Relaxed structures: R-3 MgTiO3(0001) on Pnma GeS(100)

3 cells of MgTiO3(0001) on 4 of GeS(100), with [1-100] along [021]; the film is strained by +0.9% and −4.8% in the plane and +1.6% along its normal. The learned potential PET-MAD placed the film on the substrate, for up to three pairs of terminations. DFT then relaxed up to 6 Å on each side of the interface, with the rest of the substrate held and the rest of the film rigid, and the same atoms of each slab alone.

The interface (40 Ge, 24 Mg, 72 O, 40 S and 24 Ti atoms), relaxed in r2SCAN+rVV10:
200
Lattice="7.2042 4.4093 0 -7.2042 4.4093 0 0 0 57.6" pbc="T T F"
Ge -0.901 2.646 7.101
Ge 2.701 2.646 7.101
Ge -0.901 7.055 7.101
Ge 2.701 7.055 7.101
S -6.301 4.247 7.412
S -2.699 4.247 7.412
S 0.903 4.247 7.412
S 4.505 4.247 7.412
S -0.897 2.056 9.443
S 2.705 2.056 9.443
S -0.897 6.465 9.443
S 2.705 6.465 9.443
Ge -6.3 4.867 9.744
Ge -2.698 4.867 9.744
Ge 0.904 4.867 9.744
Ge 4.506 4.867 9.744
Ge -4.503 3.83 12.466
Ge -0.9 3.83 12.466
Ge 2.702 3.83 12.466
Ge -0.901 8.239 12.466
S -2.702 2.235 12.761
S 0.9 2.235 12.761
S -2.702 6.644 12.761
S 0.901 6.644 12.761
S -4.503 4.44 14.831
S -0.9 4.44 14.831
S 2.702 4.44 14.831
S 6.304 4.44 14.831
Ge 0.9 1.626 15.126
Ge -2.702 6.035 15.126
Ge 0.901 6.035 15.126
Ge 4.503 6.035 15.126
Ge -4.503 2.784 17.725
Ge -0.901 2.784 17.725
Ge 2.702 2.784 17.725
Ge -0.9 7.193 17.725
S -6.304 4.379 18.021
S -2.702 4.379 18.021
S 0.901 4.379 18.021
S 4.503 4.379 18.021
S -0.9 2.174 20.09
S 2.702 2.174 20.09
S -0.901 6.584 20.09
S 2.702 6.584 20.09
Ge 0.9 0.579 20.386
Ge -2.702 4.988 20.386
Ge 0.9 4.988 20.386
Ge 4.503 4.988 20.386
Ge -4.503 3.83 22.985
Ge -0.9 3.83 22.985
Ge 2.702 3.83 22.985
Ge -0.901 8.239 22.985
S -2.702 2.235 23.28
S 0.9 2.235 23.28
S -2.702 6.644 23.28
S 0.901 6.644 23.28
S -4.503 4.44 25.35
S -0.9 4.44 25.35
S 2.702 4.44 25.35
S 6.304 4.44 25.35
Ge 0.9 1.626 25.645
Ge -2.702 6.035 25.645
Ge 0.901 6.035 25.645
Ge 4.503 6.035 25.645
Ge -0.833 7.272 28.184
Ge -4.574 2.86 28.263
Ge -0.938 2.699 28.434
Ge 2.673 2.704 28.37
S 0.884 4.333 28.563
S 4.485 4.339 28.555
S -6.332 4.38 28.578
S -2.721 4.407 28.617
S -0.887 6.48 30.698
S 2.698 6.551 30.665
S 2.676 2.116 30.796
S -0.99 2.205 30.799
Ge -2.717 4.944 30.935
Ge 0.929 4.943 30.85
Ge 4.508 4.909 30.912
Ge 0.822 0.709 31.788
Mg 1.779 3.3 33.004
Mg -3.225 3.126 33.053
Mg -0.792 7.424 33.144
O 0.843 1.624 33.419
O 3.49 3.168 33.806
O -4.076 4.704 33.788
O 0.784 4.704 33.812
O 5.684 4.691 33.766
O -1.55 5.827 33.832
O 3.296 5.878 33.792
O 1.007 7.56 33.848
O -1.475 3.161 33.858
Ti -0.735 1.709 34.62
Ti 1.694 6.027 34.659
Ti -3.154 6.062 34.67
Ti 4.138 4.537 35.109
Ti -0.724 4.557 35.136
Ti -5.457 4.452 35.178
O 0.12 0.329 35.98
O -2.162 1.535 36.01
O 0.025 3.004 35.957
O 4.784 3.026 36.02
O 2.534 4.734 36.029
O -4.621 5.937 36.023
O -4.807 3.013 36.062
O -2.316 4.723 36.064
O 0.21 5.924 36.056
Mg -3.044 3.087 36.985
Mg 1.745 3.11 36.959
Mg -0.662 7.513 36.959
Mg -0.676 1.574 37.508
Mg -3.095 5.987 37.534
Mg 1.705 5.98 37.541
O 1.081 1.67 38.459
O -1.575 3.154 38.451
O 3.228 3.154 38.451
O -3.862 4.35 38.451
O 0.941 4.35 38.451
O 5.743 4.35 38.451
O -1.32 6.079 38.459
O 3.482 6.079 38.459
O 0.827 7.563 38.451
Ti -5.48 4.552 39.289
Ti -0.677 4.552 39.289
Ti 4.125 4.552 39.289
Ti -3.055 3.03 39.884
Ti 1.747 3.03 39.884
Ti -0.654 7.44 39.884
O -2.412 1.504 40.713
O 2.39 1.504 40.713
O -4.674 3.233 40.721
O 0.129 3.233 40.721
O 4.932 3.233 40.721
O -6.96 4.429 40.72
O -2.157 4.429 40.72
O 2.646 4.429 40.72
O -0.011 5.913 40.713
Mg -0.649 1.604 41.643
Mg -3.05 6.014 41.643
Mg 1.752 6.014 41.643
Mg -5.485 4.509 42.204
Mg -0.682 4.509 42.204
Mg 4.12 4.509 42.204
O 0.827 1.684 43.126
O -1.461 2.88 43.125
O 3.342 2.88 43.125
O -3.722 4.609 43.134
O 1.081 4.609 43.134
O 5.884 4.609 43.134
O -1.575 6.093 43.126
O 3.228 6.094 43.126
O 0.94 7.289 43.125
Ti -3.079 3.082 43.964
Ti 1.724 3.082 43.964
Ti -0.677 7.492 43.964
Ti -0.654 1.56 44.558
Ti -3.055 5.97 44.558
Ti 1.748 5.97 44.558
O -0.011 0.034 45.387
O -2.273 1.764 45.396
O 2.53 1.764 45.396
O -4.559 2.959 45.395
O 0.244 2.959 45.395
O -2.412 4.443 45.387
O 2.39 4.443 45.387
O 0.129 6.173 45.396
O -2.157 7.369 45.395
Mg -5.446 4.539 46.342
Mg -0.644 4.539 46.342
Mg 4.159 4.539 46.342
Mg -3.075 3.019 46.862
Mg 1.728 3.019 46.862
Mg -0.673 7.429 46.862
O 0.962 1.413 47.829
O -1.341 3.092 47.847
O 3.462 3.092 47.847
O -3.945 4.579 47.819
O 0.857 4.579 47.819
O 5.66 4.579 47.819
O -1.439 5.823 47.829
O 3.364 5.823 47.829
O 1.06 7.501 47.847
Ti -0.657 1.571 48.715
Ti -3.058 5.981 48.715
Ti 1.745 5.981 48.715
Ti -5.437 4.463 49.211
Ti -0.634 4.463 49.211
Ti 4.168 4.463 49.211
O 0.171 0.268 50.06
O -2.134 1.396 50.071
O -4.819 2.964 50.076
O -0.017 2.964 50.076
O 4.786 2.964 50.076
O -2.23 4.677 50.06
O 2.572 4.677 50.06
O -4.535 5.805 50.071
O 0.267 5.805 50.071
Mg -2.987 3.008 50.496
Mg 1.815 3.008 50.496
Mg -0.586 7.417 50.496

The strained slab of R-3 MgTiO3(0001) alone (24 Mg, 72 O and 24 Ti atoms), relaxed in r2SCAN+rVV10:
120
Lattice="7.2042 4.4093 0 -7.2042 4.4093 0 0 0 30.24" pbc="T T F"
Mg -3.15 3.107 6.602
Mg 1.653 3.107 6.601
Mg -0.748 7.517 6.6
O 0.889 1.436 6.975
O -1.315 3.15 6.962
O 3.487 3.15 6.962
O -4.008 4.723 6.965
O 0.794 4.722 6.965
O 5.597 4.722 6.965
O -1.512 5.846 6.975
O 3.291 5.846 6.975
O 1.086 7.559 6.962
Ti -0.704 1.651 7.83
Ti -3.104 6.061 7.83
Ti 1.698 6.062 7.83
Ti -5.484 4.544 8.317
Ti -0.681 4.543 8.317
Ti 4.12 4.543 8.317
O 0.103 0.293 9.212
O -2.194 1.538 9.219
O -4.794 3.022 9.189
O 0.009 3.022 9.189
O 4.812 3.022 9.189
O -2.298 4.702 9.212
O 2.504 4.702 9.212
O -4.596 5.948 9.22
O 0.207 5.948 9.219
Mg -3.065 3.098 10.178
Mg 1.738 3.098 10.178
Mg -0.664 7.507 10.178
Mg -0.694 1.575 10.709
Mg -3.095 5.985 10.709
Mg 1.708 5.985 10.709
O -1.581 3.155 11.647
O 3.222 3.155 11.647
O -3.869 4.351 11.647
O 0.934 4.351 11.647
O 5.737 4.351 11.647
O 0.82 7.564 11.647
O 1.075 1.671 11.656
O -1.327 6.08 11.656
O 3.476 6.08 11.656
Ti -5.486 4.553 12.485
Ti -0.684 4.553 12.485
Ti 4.119 4.553 12.485
Ti -3.062 3.031 13.08
Ti 1.741 3.031 13.08
Ti -0.66 7.441 13.08
O -2.419 1.505 13.909
O 2.384 1.505 13.909
O -4.68 3.235 13.918
O 0.123 3.235 13.918
O 4.925 3.235 13.918
O -6.966 4.431 13.917
O -2.163 4.431 13.917
O 2.639 4.431 13.917
O -0.017 5.914 13.909
Mg -0.655 1.606 14.839
Mg -3.057 6.015 14.839
Mg 1.746 6.015 14.839
Mg -5.491 4.51 15.4
Mg -0.689 4.51 15.4
Mg 4.114 4.51 15.4
O 0.82 1.685 16.322
O -1.467 2.881 16.321
O 3.336 2.881 16.321
O -3.728 4.611 16.33
O 1.075 4.611 16.33
O 5.878 4.611 16.33
O -1.581 6.095 16.322
O 3.222 6.095 16.322
O 0.934 7.29 16.321
Ti -3.085 3.084 17.16
Ti 1.718 3.084 17.16
Ti -0.684 7.493 17.16
Ti -0.66 1.562 17.755
Ti -3.061 5.971 17.755
Ti 1.741 5.971 17.755
O -0.017 0.035 18.584
O -2.279 1.765 18.592
O 2.524 1.765 18.592
O -4.565 2.961 18.591
O 0.238 2.961 18.591
O -2.419 4.444 18.584
O 2.384 4.444 18.584
O 0.122 6.174 18.592
O -2.163 7.37 18.591
Mg -5.453 4.54 19.538
Mg -0.65 4.54 19.538
Mg 4.153 4.54 19.538
Mg -3.081 3.021 20.058
Mg 1.722 3.021 20.058
Mg -0.68 7.43 20.058
O 0.956 1.415 21.025
O -1.347 3.093 21.043
O 3.455 3.093 21.043
O -3.952 4.58 21.016
O 0.851 4.58 21.016
O 5.654 4.58 21.016
O -1.445 5.824 21.025
O 3.357 5.824 21.025
O 1.054 7.502 21.043
Ti -0.663 1.572 21.911
Ti -3.065 5.982 21.911
Ti 1.738 5.982 21.911
Ti -5.444 4.464 22.408
Ti -0.641 4.464 22.408
Ti 4.162 4.464 22.408
O 0.165 0.269 23.257
O -2.14 1.397 23.268
O -4.826 2.966 23.272
O -0.023 2.966 23.272
O 4.78 2.966 23.272
O -2.237 4.678 23.257
O 2.566 4.678 23.257
O -4.542 5.807 23.268
O 0.261 5.807 23.268
Mg -2.993 3.009 23.693
Mg 1.809 3.009 23.693
Mg -0.592 7.418 23.693
